Relaxed point defects in Tb2Ni2Al (Immm)

Each is one defect in a periodic cell, named by the atoms that it adds and removes. Nearby atoms may have rearranged, and its site needn't be the most stable one. Unless it was free, the lattice is the bulk crystal's, which may come from another functional.

One interstitial H atom (Al2HNi4Tb4), relaxed in r2SCAN with the lattice free:
11
Lattice="-0.0183 -0.0789 8.5917 2.0124 2.5979 12.8577 -4.068 5.4235 -0.0414" pbc="T T T"
Ni -2.054 3.962 4.208
H -2.04 4.36 5.777
Ni -0.024 1.268 8.546
Al -2.049 5.237 8.491
Ni -2.061 6.576 12.735
Al -0.039 2.48 12.807
Tb -0.071 5.202 14.512
Tb -2.046 7.919 15.359
Ni -0.035 3.712 17.127
Tb -2.033 7.864 18.754
Tb -0.063 5.099 19.718
